Relaxed surfaces of CoGa (Pm-3m)

Miller indices refer to the conventional cell with roughly a = 2.9 Å. A slab's termination, or an adsorbate's site, needn't be the most stable one. Unless it was free, the lattice is the bulk crystal's, which may come from another functional.

A (110) slab with C added as an adsorbate (1 C, 20 Co and 20 Ga atoms), relaxed in RPBE with the first 24 atoms held:
41
Lattice="4.1395 5.7574 0 -4.1395 5.7574 0 0 0 22.299" pbc="T T F"
Ga 0 1.439 5.586
Ga 0 4.318 5.586
Ga 0 7.197 5.586
Ga 0 10.076 5.586
Co -2.07 2.879 5.852
Co 2.07 2.879 5.852
Co -2.07 5.757 5.852
Co 2.07 5.757 5.852
Ga -2.07 4.318 7.825
Ga 2.07 4.318 7.825
Ga -2.07 7.197 7.825
Ga 2.07 7.197 7.825
Co 0 0 7.874
Co 0 2.879 7.874
Co 0 5.757 7.874
Co 0 8.636 7.874
Ga 0 1.439 9.899
Co -2.07 2.879 9.899
Co 2.07 2.879 9.899
Ga 0 4.318 9.899
Co -2.07 5.757 9.899
Co 2.07 5.757 9.899
Ga 0 7.197 9.899
Ga 0 10.076 9.899
Co 0.031 2.878 11.947
Ga -2.07 4.318 11.931
Co 0.031 5.758 11.948
Co 4.108 5.758 11.948
Ga -2.07 7.164 11.928
Ga 2.07 7.23 11.929
Co -0.031 8.636 11.947
Ga 2.07 4.318 12.023
Co -2.07 2.886 13.895
Co -2.07 5.751 13.895
Co 2.07 5.988 14.022
Co -2.07 8.406 14.022
Ga -0.102 4.318 14.175
Ga 0.102 10.076 14.175
Ga 0 1.44 14.298
Ga 0 7.197 14.298
C 2.07 4.318 14.506

A (110) slab with C added as an adsorbate (1 C, 20 Co and 20 Ga atoms, net moment 0.7 μB), relaxed in RPBE with the first 24 atoms held:
41
Lattice="4.1395 5.7574 0 -4.1395 5.7574 0 0 0 22.299" pbc="T T F"
Ga 0 1.439 5.586
Ga 0 4.318 5.586
Ga 0 7.197 5.586
Ga 0 10.076 5.586
Co -2.07 2.879 5.852
Co 2.07 2.879 5.852
Co -2.07 5.757 5.852
Co 2.07 5.757 5.852
Ga -2.07 4.318 7.825
Ga 2.07 4.318 7.825
Ga -2.07 7.197 7.825
Ga 2.07 7.197 7.825
Co 0 0 7.874
Co 0 2.879 7.874
Co 0 5.757 7.874
Co 0 8.636 7.874
Ga 0 1.439 9.899
Co -2.07 2.879 9.899
Co 2.07 2.879 9.899
Ga 0 4.318 9.899
Co -2.07 5.757 9.899
Co 2.07 5.757 9.899
Ga 0 7.197 9.899
Ga 0 10.076 9.899
Ga -2.069 4.318 11.923
Ga -2.069 7.208 11.929
Ga 2.071 7.184 11.931
Co -0.024 2.883 11.973
Ga 2.071 4.318 11.954
Co -4.114 5.753 11.971
Co -0.023 5.753 11.971
Co 0.027 8.641 11.972
Co 2.072 5.827 13.912
Co -2.067 8.567 13.906
Co -2.067 2.952 14.004
Co -2.068 5.683 14.004
Ga 0.003 1.439 14.227
Ga 0.169 4.317 14.206
Ga 0.002 7.197 14.227
Ga -0.164 10.074 14.204
C -2.068 4.317 15.07

A (110) slab with O added as an adsorbate (20 Co, 20 Ga and 1 O atoms), relaxed in RPBE with the first 24 atoms held:
41
Lattice="4.1395 5.7574 0 -4.1395 5.7574 0 0 0 22.299" pbc="T T F"
Ga 0 1.439 5.586
Ga 0 4.318 5.586
Ga 0 7.197 5.586
Ga 0 10.076 5.586
Co -2.07 2.879 5.852
Co 2.07 2.879 5.852
Co -2.07 5.757 5.852
Co 2.07 5.757 5.852
Ga -2.07 4.318 7.825
Ga 2.07 4.318 7.825
Ga -2.07 7.197 7.825
Ga 2.07 7.197 7.825
Co 0 0 7.874
Co 0 2.879 7.874
Co 0 5.757 7.874
Co 0 8.636 7.874
Ga 0 1.439 9.899
Co -2.07 2.879 9.899
Co 2.07 2.879 9.899
Ga 0 4.318 9.899
Co -2.07 5.757 9.899
Co 2.07 5.757 9.899
Ga 0 7.197 9.899
Ga 0 10.076 9.899
Ga -2.074 4.318 11.944
Co 4.129 5.771 11.94
Co -0.011 8.623 11.939
Co -0.007 2.903 11.97
Ga 2.061 4.318 11.957
Co -0.007 5.734 11.971
Ga -2.078 7.16 11.951
Ga 2.062 7.233 11.952
Co 2.063 5.871 13.898
Co -2.076 8.522 13.898
Co -2.191 5.647 14.007
Co 1.948 8.744 14.008
Ga -0.203 10.075 14.101
Ga -0.032 1.468 14.202
Ga -0.034 7.165 14.201
Ga 0.321 4.316 14.423
O -1.438 4.318 15.151

A (110) slab (20 Co and 20 Ga atoms), relaxed in RPBE with the first 24 atoms held:
40
Lattice="4.1395 5.7574 0 -4.1395 5.7574 0 0 0 22.299" pbc="T T F"
Ga 0 1.439 5.586
Ga 0 4.318 5.586
Ga 0 7.197 5.586
Ga 0 10.076 5.586
Co -2.07 2.879 5.852
Co 2.07 2.879 5.852
Co -2.07 5.757 5.852
Co 2.07 5.757 5.852
Ga -2.07 4.318 7.825
Ga 2.07 4.318 7.825
Ga -2.07 7.197 7.825
Ga 2.07 7.197 7.825
Co 0 0 7.874
Co 0 2.879 7.874
Co 0 5.757 7.874
Co 0 8.636 7.874
Ga 0 1.439 9.899
Co -2.07 2.879 9.899
Co 2.07 2.879 9.899
Ga 0 4.318 9.899
Co -2.07 5.757 9.899
Co 2.07 5.757 9.899
Ga 0 7.197 9.899
Ga 0 10.076 9.899
Co -0.001 2.878 11.927
Co -0.001 5.759 11.927
Co 4.139 5.756 11.927
Co -0.001 8.637 11.926
Ga -2.069 4.318 11.975
Ga 2.068 4.318 11.975
Ga -2.071 7.196 11.975
Ga 2.07 7.197 11.975
Co -2.069 2.877 13.95
Co -2.069 5.756 13.949
Co 2.073 5.757 13.948
Co -2.066 8.636 13.947
Ga 0.004 1.44 14.212
Ga 0.003 4.316 14.21
Ga 0.002 7.194 14.211
Ga 0.003 10.075 14.214
